Relaxed surfaces of YSrMgTaO6 (P-1)

Miller indices refer to the conventional cell with roughly a = 5.5 Å, b = 5.7 Å, c = 7.9 Å, alpha = 90.1°, beta = 89.8°, gamma = 90.2°. A slab's termination, or an adsorbate's site, needn't be the most stable one. Unless it was free, the lattice is the bulk crystal's, which may come from another functional.

A (1-12) slab (8 Mg, 48 O, 8 Sr, 8 Ta and 8 Y atoms), relaxed in r2SCAN:
80
Lattice="7.8812 0 0 0.2141 11.1144 0 0 0 26.0532" pbc="T T F"
O 6.418 5.193 7.835
O 1.543 3.118 7.933
O 2.462 8.77 7.884
O 6.027 10.641 7.943
O 3.853 1.239 8.413
Sr 3.682 3.957 8.488
Sr 0.316 9.705 8.597
O 4.073 6.397 8.81
Y 4.009 9.78 8.782
Mg 2.126 7.08 8.862
Ta 5.682 1.102 9
Mg 1.896 1.475 8.956
Y 7.806 3.836 8.978
Ta 6.003 6.626 8.958
O 7.857 7.32 9.001
O 7.669 1.274 9.114
O 5.691 2.998 9.62
O 5.479 8.437 9.834
O 1.632 5.206 9.956
O 2.366 10.795 10.027
O 5.325 0.278 10.64
O 2.408 2.476 10.614
O 6.305 5.773 10.588
O 2.147 7.977 10.668
O 7.946 9.619 11.149
Y 0.199 7.088 11.429
O 7.886 3.597 11.47
Mg 5.836 3.993 11.538
Ta 1.926 4.127 11.562
Sr 4.135 6.962 11.557
Mg 5.951 9.587 11.622
Ta 1.964 9.685 11.646
Sr 7.559 1.195 11.738
O 3.845 4.532 11.752
Y 3.593 1.153 11.968
O 3.914 9.671 12.024
O 1.647 0.215 12.722
O 1.433 5.698 12.708
O 5.393 2.332 12.759
O 6.36 7.876 12.769
O 2.248 3.01 13.294
O 5.994 5.126 13.331
O 1.495 8.58 13.284
O 6.422 10.758 13.346
O 3.941 6.784 14.029
Y 4.048 4.188 14.085
O 3.796 0.81 14.301
Sr 0.082 4.146 14.315
Ta 5.891 6.771 14.408
Mg 1.904 6.869 14.432
Ta 5.714 1.215 14.491
Mg 1.805 1.348 14.515
Sr 3.72 9.494 14.496
O 7.636 1.745 14.583
Y 7.656 9.368 14.624
O 7.79 6.837 14.904
O 5.232 2.866 15.439
O 2.316 5.063 15.413
O 5.708 8.479 15.385
O 1.55 10.682 15.465
O 5.489 5.661 16.026
O 6.009 0.136 16.097
O 2.376 8.019 16.219
O 1.949 2.343 16.433
O 7.853 4.067 16.939
Y 7.716 1.505 17.075
Mg 5.744 3.867 17.097
Ta 1.959 4.24 17.053
O 7.879 9.135 17.052
Ta 1.852 9.83 17.095
Mg 5.729 9.376 17.191
O 3.782 10.059 17.243
Y 3.846 6.676 17.271
Sr 7.539 6.751 17.457
Sr 3.959 1.385 17.565
O 3.788 4.103 17.64
O 6.098 2.224 18.12
O 1.828 5.814 18.11
O 1.223 0.149 18.218
O 5.393 7.686 18.17

A (1-12) slab (8 Mg, 48 O, 8 Sr, 8 Ta and 8 Y atoms), relaxed in r2SCAN:
80
Lattice="7.8812 0 0 0.2141 11.1144 0 0 0 27.0894" pbc="T T F"
O 2.351 11.032 8.006
O 1.308 5.455 8.08
O 2.1 2.476 8.35
O 2.163 7.992 8.417
O 7.902 9.591 8.95
Sr 7.847 1.187 9.107
Ta 1.788 4.097 9.223
Sr 3.979 6.808 9.224
Ta 1.992 9.709 9.195
O 3.879 4.379 9.444
Y 0.513 7.052 9.491
O 7.763 3.615 9.551
Y 3.321 1.21 9.659
Mg 5.807 3.806 9.669
Mg 6.036 9.481 9.692
O 4.045 9.718 9.687
O 5.479 1.92 10.126
O 6.229 7.576 10.19
O 1.603 0.096 10.588
O 1.697 5.572 10.686
O 2.277 2.883 11.045
O 1.526 8.473 11.058
O 6.537 10.668 11.123
O 5.891 5.031 11.167
O 3.909 6.838 11.69
Y 3.775 4.329 11.891
O 3.832 0.794 12.045
Ta 5.737 1.207 12.026
Sr 0.127 4.129 12.09
Ta 5.836 6.798 12.069
Sr 3.634 9.499 12.196
Mg 1.772 1.263 12.256
O 7.625 1.733 12.325
Mg 1.944 6.836 12.314
Y 7.863 9.438 12.411
O 7.764 6.828 12.474
O 5.224 2.883 13.035
O 5.77 8.523 12.996
O 2.257 5.073 13.391
O 1.613 10.652 13.374
O 6.019 0.175 13.716
O 5.375 5.754 13.699
O 1.862 2.304 14.093
O 2.408 7.944 14.054
O 7.75 3.999 14.615
Y 7.65 1.389 14.678
Mg 5.688 3.991 14.776
O 7.888 9.093 14.764
Mg 5.86 9.564 14.833
Sr 3.998 1.328 14.893
Ta 1.796 4.029 15.02
Sr 7.505 6.698 14.999
O 3.8 10.033 15.045
Ta 1.895 9.62 15.063
Y 3.857 6.497 15.198
O 3.723 3.989 15.399
O 1.741 5.796 15.923
O 1.095 0.159 15.966
O 6.106 2.354 16.031
O 5.355 7.944 16.045
O 5.935 5.255 16.403
O 6.029 10.731 16.502
O 1.403 3.251 16.899
O 2.153 8.906 16.964
O 3.587 1.109 17.403
Mg 1.596 1.346 17.398
Mg 1.825 7.02 17.421
Y 4.311 9.617 17.43
O 7.75 7.212 17.539
Y 7.119 3.775 17.599
O 3.753 6.447 17.645
Ta 5.64 1.117 17.895
Sr 3.653 4.019 17.865
Ta 5.844 6.73 17.866
Sr 7.666 9.64 17.983
O 7.611 1.236 18.14
O 5.469 2.835 18.673
O 5.532 8.351 18.74
O 6.324 5.371 19.009
O 5.495 10.91 19.083

A (11-2) slab (8 Mg, 48 O, 8 Sr, 8 Ta and 8 Y atoms), relaxed in r2SCAN:
80
Lattice="7.9286 0 0 0.1899 11.0975 0 0 0 26.6123" pbc="T T F"
O 6.461 8.059 7.662
O 6.13 5.062 8.195
O 1.799 8.812 8.205
O 6.112 10.876 8.175
Sr 4.126 9.368 8.544
O 4.115 6.795 8.845
Y 7.817 9.353 8.841
O 4.125 2.022 8.902
Ta 6.055 6.825 8.99
O 7.948 1.373 9.069
Mg 2.142 7.076 9.169
Mg 2.057 1.327 9.341
Ta 5.933 1.289 9.258
Sr 0.122 4.207 9.326
Y 4.469 4.299 9.522
O 0.134 6.835 9.629
O 2.384 5.014 10.095
O 5.916 8.48 10.235
O 6.223 3.011 10.283
O 2.898 10.904 10.357
O 5.744 5.661 10.751
O 5.64 0.431 10.887
O 1.936 2.454 10.913
O 2.393 8.031 10.87
O 0.334 9.839 11.21
Ta 2.222 9.71 11.8
Mg 6.227 9.706 11.823
Sr 7.903 1.306 11.855
Ta 2.142 4.196 11.919
O 0.23 4.708 11.895
Y 0.427 7.035 11.911
Y 3.742 1.272 11.967
O 4.068 3.632 11.962
Mg 6.133 4.175 12.04
Sr 4.383 7.159 11.965
O 4.185 9.759 12.463
O 2.453 5.839 12.875
O 1.857 0.23 13.002
O 6.61 8.013 13.024
O 6.657 2.677 13.324
O 1.714 8.497 13.289
O 1.762 3.162 13.588
O 6.515 10.944 13.61
O 5.919 5.335 13.737
O 4.187 1.415 14.149
Sr 3.989 4.015 14.647
Mg 2.238 6.999 14.572
Y 4.63 9.902 14.645
Y 7.945 4.139 14.702
O 0.213 6.466 14.717
Ta 6.23 6.978 14.693
O 4.304 7.542 14.651
Mg 2.144 1.468 14.789
Ta 6.15 1.464 14.813
Sr 0.469 9.868 14.757
O 0.109 1.335 15.402
O 5.979 3.143 15.742
O 6.436 8.72 15.699
O 2.732 10.743 15.725
O 2.628 5.513 15.861
O 5.474 0.27 16.255
O 2.149 8.163 16.329
O 2.456 2.694 16.377
O 5.988 6.16 16.517
O 0.31 4.34 16.984
Y 3.903 6.875 17.09
Sr 0.321 6.967 17.286
Mg 6.315 9.847 17.271
Mg 6.23 4.098 17.443
Ta 2.439 9.885 17.354
O 0.424 9.801 17.544
Ta 2.317 4.349 17.622
O 4.247 9.152 17.71
Y 0.555 1.821 17.772
O 4.257 4.379 17.767
Sr 4.246 1.806 18.069
O 2.259 0.298 18.437
O 6.573 2.362 18.407
O 2.242 6.112 18.417
O 1.911 3.115 18.95

A (1-10) slab (6 Mg, 36 O, 6 Sr, 6 Ta and 6 Y atoms), relaxed in r2SCAN:
60
Lattice="7.824 0 0 0.0088 7.8812 0 0 0 27.4281" pbc="T T F"
Sr 5.617 4.344 7.742
O 4.374 6.303 7.75
O 7.298 6.212 7.788
Y 5.701 7.722 8.327
O 5.241 2.017 8.424
O 7.642 3.969 9.434
O 3.802 4.018 9.505
Ta 7.821 5.907 9.567
Mg 3.81 6.003 9.656
O 1.857 6.008 9.782
O 7.521 0.125 9.871
Mg 0.066 2.081 9.92
Ta 3.926 2.176 9.871
O 4.115 0.204 10.03
O 2.027 2.111 10.195
O 5.878 5.91 10.171
Y 1.938 4.132 11.476
Sr 1.961 7.814 11.545
O 4.57 2.496 11.612
O 0.222 5.52 11.721
O 7.359 2.469 11.801
O 3.632 5.562 11.819
Sr 5.906 0.223 11.875
Y 6.006 4.402 11.897
O 1.923 2.659 13.245
O 3.65 0.124 13.34
O 5.875 6.195 13.345
O 0.398 0.232 13.391
Ta 0.026 2.137 13.714
Mg 3.938 2.137 13.714
Mg 0.031 6.078 13.714
Ta 3.943 6.078 13.714
O 7.478 4.043 14.037
O 4.227 4.151 14.088
O 2.01 5.961 14.083
O 5.954 1.615 14.184
Y 1.879 7.754 15.531
O 0.518 1.806 15.627
Sr 1.97 4.052 15.553
O 4.253 6.594 15.609
O 7.664 6.636 15.707
O 3.307 1.779 15.816
Sr 5.924 4.342 15.883
Y 5.938 0.143 15.952
O 5.849 2.163 17.233
O 2.008 6.246 17.257
O 3.762 4.071 17.399
Mg 7.811 2.194 17.508
Ta 3.951 2.099 17.557
O 0.356 4.15 17.557
O 6.028 6.148 17.646
Mg 4.075 6.153 17.772
O 4.075 0.257 17.923
Ta 0.064 6.249 17.861
O 0.234 0.306 17.994
O 2.635 2.258 19.004
Y 2.184 4.434 19.102
O 0.587 5.944 19.64
O 3.512 5.853 19.678
Sr 2.268 7.812 19.687

A (01-1) slab (12 Mg, 72 O, 12 Sr, 12 Ta and 12 Y atoms), relaxed in r2SCAN:
120
Lattice="11.021 0 0 -5.493 9.6445 0 0 0 29.1931" pbc="T T F"
Mg 5.3 1.44 8.185
Mg -3.043 6.515 8.257
O 6.731 5.115 8.361
Sr 2.52 3.765 8.494
O -1.181 9.519 8.509
O -3.705 8.218 8.619
O 1.023 5.716 8.667
Sr 8.342 3.28 8.834
O 2.198 8.27 8.829
O 9.912 0.355 9.016
O 7.002 1.324 8.967
O 1.861 1.462 9.019
O 4.838 3.082 9.017
O -0.365 3.247 9.056
O 4.107 5.852 9.146
O -1.558 5.886 9.204
Y 0.13 7.814 9.346
Y 5.213 7.963 9.323
Ta -2.777 9.622 9.777
Ta 8.227 0.059 9.921
Ta 5.523 4.789 9.886
Ta 0.026 4.854 10.027
Y 0.09 1.725 10.643
O 1.585 3.904 10.742
O 7.012 3.777 10.77
O 5.98 6.478 10.858
O -1.642 8.393 10.923
O -4.405 9.298 10.953
O 3.439 1.362 11.121
O 8.832 1.59 11.117
Y 5.582 1.864 11.122
O 0.385 6.518 11.121
O 3.843 8.442 11.106
O 1.076 9.373 11.11
Sr 2.808 6.22 11.303
Sr -2.676 6.248 11.441
O 4.499 4.135 11.559
O -1.097 4.221 11.62
Mg 2.727 3.134 12.243
Mg 8.287 3.164 12.326
Mg 5.495 7.968 12.336
Mg -0.027 8.019 12.355
O 0.979 2.126 12.933
Sr 2.654 0.087 13.143
O 6.588 2.148 13.054
Sr 8.217 0.09 13.225
O 2.123 4.845 13.402
O 7.646 4.827 13.429
O 4.347 6.608 13.429
O -1.135 6.631 13.506
O -3.892 7.546 13.509
Y -0.09 4.551 13.647
O 1.587 7.594 13.614
Y 5.4 4.577 13.698
O 5.075 9.418 13.728
O -0.452 9.465 13.683
O 3.974 2.478 13.769
O 9.424 2.439 13.866
Ta -0.025 1.508 14.597
Ta 5.485 1.508 14.597
Ta -2.772 6.331 14.597
Ta 2.739 6.331 14.597
O 1.546 0.578 15.327
O 6.996 0.538 15.424
O 0.402 3.243 15.465
O 5.93 3.196 15.511
Y 0.077 8.084 15.495
Y 5.568 8.11 15.546
O 3.89 5.067 15.579
O -1.652 5.115 15.684
O 6.613 6.03 15.687
O 1.131 6.053 15.764
O -2.169 7.834 15.764
O 3.355 7.816 15.791
Sr 2.753 2.926 15.968
Sr 8.316 2.93 16.05
O 4.382 0.868 16.14
O 9.992 0.891 16.261
Mg 5.505 4.642 16.838
Mg -0.017 4.693 16.857
Mg -2.81 9.497 16.867
Mg 2.75 9.527 16.951
O -4.447 8.44 17.573
O 0.978 8.526 17.634
Sr -2.867 6.413 17.753
Sr 2.669 6.441 17.89
Y 5.388 1.152 18.071
O 2.138 1.427 18.076
O 7.532 1.654 18.072
O 4.402 3.288 18.083
O 1.634 4.219 18.087
O 5.092 6.143 18.072
O -1.139 3.363 18.24
O 7.119 4.268 18.27
O -0.502 6.183 18.335
O -1.535 8.885 18.424
O 3.893 8.758 18.451
Y -0.141 1.292 18.55
Ta 5.451 7.807 19.166
Ta 2.743 2.958 19.272
Ta -0.046 7.872 19.307
Ta 8.254 3.039 19.417
Y 5.347 4.847 19.847
Y 0.264 4.699 19.87
O 1.371 6.809 20.047
O 7.036 6.775 19.989
O -5.178 9.414 20.138
O 9.11 1.554 20.174
O 3.968 1.693 20.226
O 1.059 2.662 20.177
O 0.64 9.579 20.177
O 3.28 4.391 20.364
Sr -2.865 9.381 20.359
O 4.454 6.945 20.526
O -1.839 4.443 20.575
O 6.659 3.142 20.684
Sr 2.958 8.896 20.699
O -1.254 7.546 20.832
Mg -2.5 6.146 20.936
Mg 5.671 1.577 21.009
